Relaxed point defects in ZnInAsSe (R3m)

Each is one defect in a periodic cell, named by the atoms that it adds and removes. Nearby atoms may have rearranged, and its site needn't be the most stable one. Unless it was free, the lattice is the bulk crystal's, which may come from another functional.

Cu in place of one Zn atom (As24CuIn24Se24Zn23, charge -1), relaxed in r2SCAN+rVV10:
96
Lattice="12.519 7.2278 0 12.519 -7.2278 0 -4.173 4.8185 -13.5197" pbc="T T T"
As 8.343 -2.409 -11.242
As 2.088 1.202 -11.098
As 6.275 1.196 -11.103
As 10.414 1.194 -11.103
As 14.601 1.203 -11.098
As -0.019 4.808 -11.107
As 4.171 4.818 -11.098
As 8.345 4.821 -11.1
As 12.517 4.816 -11.098
As 16.706 4.809 -11.103
As 6.256 8.449 -11.1
As 10.43 8.452 -11.102
In 8.347 -0.07 -10.21
In 4.185 -0.007 -10.212
In 12.51 -0.009 -10.214
In -2.145 3.649 -10.21
In 2.075 3.618 -10.209
In 6.263 3.603 -10.207
In 10.431 3.6 -10.206
In 14.617 3.618 -10.204
In 18.838 3.647 -10.21
In 4.182 7.232 -10.204
In 8.347 7.238 -10.212
In 12.51 7.233 -10.207
Se 10.434 -3.616 -7.543
Se 4.173 0 -7.549
Se 8.345 0 -7.539
Se 12.517 -0.005 -7.55
Se 16.69 0 -7.542
Se 2.085 3.611 -7.549
Se 6.262 3.615 -7.546
Se 10.431 3.615 -7.547
Se 14.604 3.613 -7.544
Se 18.777 3.615 -7.541
Se 8.347 7.228 -7.55
Se 12.52 7.227 -7.549
Zn 6.261 -1.205 -6.751
Zn 10.429 -1.209 -6.753
Zn 14.603 -1.207 -6.755
Zn -0.003 2.408 -6.75
Zn 4.174 2.41 -6.76
Zn 8.347 2.407 -6.754
Zn 12.516 2.405 -6.76
Zn 16.694 2.413 -6.754
Zn 20.865 2.413 -6.757
Zn 6.261 6.025 -6.755
Zn 10.433 6.026 -6.751
Zn 14.606 6.025 -6.75
As 12.517 -4.835 -4.333
As 6.251 -1.205 -4.331
As 10.431 -1.211 -4.333
As 14.601 -1.211 -4.335
As 18.781 -1.205 -4.335
As 4.166 2.405 -4.345
As 8.347 2.411 -4.334
As 12.516 2.412 -4.344
As 16.685 2.411 -4.333
As 20.867 2.404 -4.341
As 10.442 6.029 -4.334
As 14.59 6.028 -4.332
In 8.341 -2.416 -3.436
In 12.518 -2.428 -3.433
In 16.697 -2.415 -3.438
In 2.09 1.205 -3.396
In 6.259 1.209 -3.435
In 10.439 1.2 -3.435
In 14.599 1.2 -3.435
In 18.78 1.209 -3.435
In 22.948 1.205 -3.394
In 8.36 4.824 -3.433
In 12.518 4.812 -3.396
In 16.678 4.824 -3.428
Se 8.342 -2.41 -0.783
Se 12.522 -2.424 -0.783
Se 16.698 -2.41 -0.785
Se 2.059 1.193 -0.776
Se 6.262 1.211 -0.782
Se 10.432 1.197 -0.783
Se 14.601 1.196 -0.783
Se 18.772 1.204 -0.783
Se 22.972 1.19 -0.774
Se 8.358 4.823 -0.782
Se 12.513 4.846 -0.775
Se 16.677 4.822 -0.778
Cu 12.513 7.228 -0.093
Zn 10.428 -3.657 -0.012
Zn 14.616 -3.661 -0.011
Zn 18.79 -3.604 0
Zn 4.136 0.035 -0.016
Zn 8.344 -0.001 0
Zn 12.515 -0.016 -0.002
Zn 16.69 -0.003 0
Zn 20.895 0.024 -0.011
Zn 10.474 3.627 -0.007
Zn 14.553 3.626 -0.01
Zn 18.768 3.616 -0.001
